Computed properties of FrScS2 (P63/mmc)

FrScS2 was derived from FrScSe2 (P63/mmc; itself a constructed crystal) by replacing Se by S.

Method
r2SCAN: meta-GGA DFT (our DFT code), gave the structure
HSE06: hybrid DFT (VASP), relaxed for itself
PBEsol: plane-wave DFT (our DFT code), relaxed for itself

Computing times, on virtual CPUs of a shared AMD EPYC server
Method | k-points | One run
r2SCAN (our DFT code) | 7×7×2 | 27 s on 1 CPU
PBEsol (our DFT code) | 7×7×2 | 23 s on 1 CPU
DD-PBE0 (VASP) | 4×4×1 | not given
HSE06 (VASP) | 4×4×1 | not given
One run is the wall time to compute the 8-atom cell from scratch, at fixed geometry with those k-points, plus any analysis of its bands, orbitals and charges, which differs between methods. One run of DD-PBE0 (VASP) leaves out the run for its permittivity. Semilocal runs correct the energies, forces and stresses of HSE06 (VASP) for a coarse k-mesh, and a single run's time leaves them out.

The formation energy's elemental references include the S8 molecule. The HSE06 k-mesh is coarse, which can put its gap about 0.05 eV off.

Properties
Band gap (eV): r2SCAN gives 1.96, HSE06 gives 2.55, PBEsol gives 1.38
Formation energy (eV/atom): r2SCAN gives −1.937, HSE06 gives −1.803, PBEsol gives −1.711
Volume per atom (Å³): r2SCAN gives 26.73, HSE06 gives 26.55, PBEsol gives 25.56
Mean static permittivity: r2SCAN gives 14.6, PBEsol gives 15.9
Bulk modulus (GPa): HSE06 gives 49, PBEsol gives 51

In r2SCAN the gap is indirect; the valence edge is mainly S p; the conduction edge is mainly Sc d.

Stability
At 0 K, r2SCAN finds no imaginary vibration at the zone centre.

Structure
The crystal is hexagonal (P63/mmc). Its primitive cell in JSON:
{"lattice_angstrom": [[3.9061, 0.0, 0.0], [-1.9531, 3.3828, 0.0], [0.0, 0.0, 16.1832]], "species": ["Sc", "Sc", "S", "S", "S", "S", "Fr", "Fr"], "fractional": [[0.0, 0.0, 0.0], [0.0, 0.0, 0.5], [0.3333, 0.6667, 0.5847], [0.6667, 0.3333, 0.4153], [0.6667, 0.3333, 0.0847], [0.3333, 0.6667, 0.9153], [0.3333, 0.6667, 0.25], [0.6667, 0.3333, 0.75]]}